Relaxed structures: Fm-3m LiI(100) on R3m InSe(0001)

5 cells of LiI(100) on 6 of InSe(0001), with [011] along [1-210]; the film is strained by −1.0% and −4.7% in the plane and +2.2% along its normal. The learned potential PET-MAD placed the film on the substrate, for up to three pairs of terminations. DFT then relaxed up to 6 Å on each side of the interface, with the rest of the substrate held and the rest of the film rigid, and the same atoms of each slab alone.

The interface (35 I, 36 In, 35 Li and 36 Se atoms), relaxed in r2SCAN+rVV10:
142
Lattice="4.022 0 0 0 20.8989 0 0 0 57.6" pbc="T T F"
Se 0.005 0.006 6.804
Se 2.016 3.489 6.804
Se 0.005 6.972 6.804
Se 2.016 10.455 6.804
Se 0.005 13.938 6.804
Se 2.016 17.422 6.804
In 0.005 2.328 8.077
In 2.016 5.812 8.077
In 0.005 9.295 8.077
In 2.016 12.778 8.077
In 0.005 16.261 8.077
In 2.016 19.744 8.077
In 0 2.322 10.873
In 2.011 5.805 10.873
In 0 9.288 10.873
In 2.011 12.772 10.873
In 0 16.255 10.873
In 2.011 19.738 10.873
Se 0 0 12.143
Se 2.011 3.483 12.143
Se 0 6.966 12.143
Se 2.011 10.45 12.143
Se 0 13.933 12.143
Se 2.011 17.416 12.143
Se 0 2.322 15.248
Se 2.011 5.805 15.248
Se 0 9.288 15.248
Se 2.011 12.772 15.248
Se 0 16.255 15.248
Se 2.011 19.738 15.248
In 2.011 1.161 16.517
In 0 4.644 16.517
In 2.011 8.127 16.517
In 0 11.611 16.517
In 2.011 15.094 16.517
In 0 18.577 16.517
In 2.011 1.161 19.305
In 0 4.644 19.305
In 2.011 8.127 19.305
In 0 11.611 19.305
In 2.011 15.094 19.305
In 0 18.577 19.305
Se 0 2.322 20.576
Se 2.011 5.805 20.576
Se 0 9.288 20.576
Se 2.011 12.772 20.576
Se 0 16.255 20.576
Se 2.011 19.738 20.576
Se 2.011 1.161 23.68
Se 0 4.644 23.68
Se 2.011 8.127 23.68
Se 0 11.611 23.68
Se 2.011 15.094 23.68
Se 0 18.577 23.68
In 4.021 -0.001 24.935
In 2.011 3.487 24.936
In 4.021 6.963 24.93
In 2.011 10.452 24.954
In 0 13.93 24.954
In 2.011 17.421 24.955
In 4.018 0.005 27.707
In 2.016 3.503 27.705
In 4.018 6.937 27.698
In 2.013 10.437 27.75
In 4.019 13.917 27.755
In 2.014 17.437 27.753
Se 2.006 1.18 28.947
Se 0.006 4.633 28.99
Se 2.005 8.087 28.961
Se 0.003 11.588 29.038
Se 2.007 15.104 29.005
Se 0.004 18.606 29.024
I 2.131 4.832 32.505
I 2.145 13.184 32.488
I 2.139 17.352 32.486
I 2.161 0.623 32.64
I 2.157 9.035 32.6
Li 0.136 2.735 32.828
Li 0.135 6.928 32.819
Li 0.137 11.118 32.771
Li 0.132 15.27 32.783
Li 0.136 19.426 32.794
Li 2.146 4.83 35.504
Li 2.148 9.026 35.539
Li 2.147 13.185 35.486
Li 2.146 17.36 35.495
Li 2.15 0.633 35.559
I 0.134 15.273 35.632
I 0.137 2.746 35.666
I 0.135 6.916 35.658
I 0.138 11.116 35.654
I 0.138 19.43 35.663
I 2.148 0.648 38.689
Li 0.137 2.738 38.689
I 2.148 4.827 38.689
Li 0.137 6.917 38.689
I 2.148 9.007 38.689
Li 0.137 11.097 38.689
I 2.148 13.187 38.689
Li 0.137 15.277 38.689
I 2.148 17.367 38.689
Li 0.137 19.457 38.689
Li 2.148 0.648 41.74
I 0.137 2.738 41.74
Li 2.148 4.827 41.74
I 0.137 6.917 41.74
Li 2.148 9.007 41.74
I 0.137 11.097 41.74
Li 2.148 13.187 41.74
I 0.137 15.277 41.74
Li 2.148 17.367 41.74
I 0.137 19.457 41.74
I 2.148 0.648 44.791
Li 0.137 2.738 44.791
I 2.148 4.827 44.791
Li 0.137 6.917 44.791
I 2.148 9.007 44.791
Li 0.137 11.097 44.791
I 2.148 13.187 44.791
Li 0.137 15.277 44.791
I 2.148 17.367 44.791
Li 0.137 19.457 44.791
I 0.13 2.731 47.758
I 0.13 6.911 47.758
I 0.13 11.091 47.758
I 0.13 15.27 47.758
I 0.13 19.45 47.758
Li 2.143 0.646 47.944
Li 2.143 4.826 47.944
Li 2.143 9.005 47.944
Li 2.143 13.185 47.944
Li 2.143 17.365 47.944
Li 0.147 2.739 50.576
Li 0.147 6.919 50.576
Li 0.147 11.098 50.576
Li 0.147 15.278 50.576
Li 0.147 19.458 50.576
I 2.159 0.645 50.882
I 2.159 4.825 50.882
I 2.159 9.005 50.882
I 2.159 13.185 50.882
I 2.159 17.365 50.882

The strained slab of Fm-3m LiI(100) alone (35 I and 35 Li atoms), relaxed in r2SCAN+rVV10:
70
Lattice="4.022 0 0 0 20.8989 0 0 0 32" pbc="T T F"
I 2.151 13.188 6.849
I 2.152 0.648 6.854
I 2.152 4.831 6.857
I 2.153 9.01 6.859
I 2.152 17.366 6.855
Li 0.14 2.742 7.174
Li 0.14 6.924 7.175
Li 0.138 11.097 7.177
Li 0.136 15.279 7.172
Li 0.138 19.458 7.175
Li 2.153 0.649 9.776
Li 2.154 4.828 9.786
Li 2.157 9.006 9.796
Li 2.151 13.19 9.773
Li 2.154 17.368 9.786
I 0.145 2.734 9.982
I 0.147 6.912 9.985
I 0.142 11.095 9.982
I 0.146 15.275 9.981
I 0.143 19.455 9.982
I 2.15 0.651 12.957
Li 0.139 2.741 12.957
I 2.15 4.831 12.957
Li 0.139 6.921 12.957
I 2.15 9.011 12.957
Li 0.139 11.101 12.957
I 2.15 13.191 12.957
Li 0.139 15.281 12.957
I 2.15 17.37 12.957
Li 0.139 19.46 12.957
Li 2.15 0.651 16.008
I 0.139 2.741 16.008
Li 2.15 4.831 16.008
I 0.139 6.921 16.008
Li 2.15 9.011 16.008
I 0.139 11.101 16.008
Li 2.15 13.191 16.008
I 0.139 15.281 16.008
Li 2.15 17.37 16.008
I 0.139 19.46 16.008
I 2.15 0.651 19.059
Li 0.139 2.741 19.059
I 2.15 4.831 19.059
Li 0.139 6.921 19.059
I 2.15 9.011 19.059
Li 0.139 11.101 19.059
I 2.15 13.191 19.059
Li 0.139 15.281 19.059
I 2.15 17.37 19.059
Li 0.139 19.46 19.059
I 0.132 2.735 22.026
I 0.132 6.914 22.026
I 0.132 11.094 22.026
I 0.132 15.274 22.026
I 0.132 19.454 22.026
Li 2.144 0.649 22.212
Li 2.144 4.829 22.212
Li 2.144 9.009 22.212
Li 2.144 13.189 22.212
Li 2.144 17.369 22.212
Li 0.148 2.742 24.844
Li 0.148 6.922 24.844
Li 0.148 11.102 24.844
Li 0.148 15.282 24.844
Li 0.148 19.462 24.844
I 2.161 0.649 25.151
I 2.161 4.829 25.151
I 2.161 9.009 25.151
I 2.161 13.188 25.151
I 2.161 17.368 25.151
